Relaxed crystal structures

LaBiAl2O6 (Imm2), relaxed in r2SCAN:
{"group": "Imm2", "cell": {"a": 5.377, "b": 7.542, "c": 5.423}, "sites": [["La", "2a", 0, 0, 0], ["Bi", "2b", 0, 0.5, 0.0525], ["Al", "4d", 0, 0.2464, 0.4907], ["O", "2a", 0, 0, 0.4446], ["O", "2b", 0, 0.5, 0.4931], ["O", "8e", 0.2455, 0.273, 0.2273]]}

LaBiO3 (R3c), relaxed in r2SCAN:
{"group": "R3c", "cell": {"a": 6.343, "c": 14.748}, "sites": [["La", "6a", 0, 0, 0], ["Bi", "6a", 0, 0, 0.2247], ["O", "18b", 0.0137, 0.27, 0.1279]]}

LaBiF6 (Amm2), relaxed in r2SCAN:
{"group": "Amm2", "cell": {"a": 7.31, "b": 3.891, "c": 7.818}, "sites": [["La", "2a", 0, 0, 0], ["Bi", "2b", 0.5, 0, 0.4684], ["F", "2a", 0, 0, 0.6919], ["F", "2b", 0.5, 0, 0.752], ["F", "4c", 0.1796, 0, 0.3885], ["F", "4c", 0.3282, 0, 0.0594]]}

La3BiSe6 (Cmc21), relaxed in r2SCAN:
{"group": "Cmc2_1", "cell": {"a": 11.606, "b": 14.547, "c": 7.374}, "sites": [["La", "4a", 0, 0.0979, 0], ["La", "8b", 0.1855, 0.399, 0.0913], ["Bi", "4a", 0, 0.3237, 0.6131], ["Se", "4a", 0, 0.2693, 0.2395], ["Se", "4a", 0, 0.4901, 0.8503], ["Se", "8b", 0.1641, 0.0281, 0.2935], ["Se", "8b", 0.1678, 0.2368, 0.806]]}

La3Cu3Bi4 (I-43d), relaxed in r2SCAN:
{"group": "I-43d", "cell": {"a": 10.083}, "sites": [["La", "12a", 0.375, 0, 0.25], ["Cu", "12b", 0.875, 0, 0.25], ["Bi", "16c", 0.08, 0.08, 0.08]]}

LaBiO2I2 (P4mm), relaxed in r2SCAN:
{"group": "P4mm", "cell": {"a": 4.092, "c": 9.548}, "sites": [["La", "1a", 0, 0, 0], ["Bi", "1b", 0.5, 0.5, 0.2511], ["O", "2c", 0.5, 0, 0.1281], ["I", "1a", 0, 0, 0.4464], ["I", "1b", 0.5, 0.5, 0.8011]]}

LaYO3 (R3c), relaxed in r2SCAN:
{"group": "R3c", "cell": {"a": 6.008, "c": 15.101}, "sites": [["La", "6a", 0, 0, 0], ["Y", "6a", 0, 0, 0.2256], ["O", "18b", 0.9649, 0.2702, 0.1245]]}
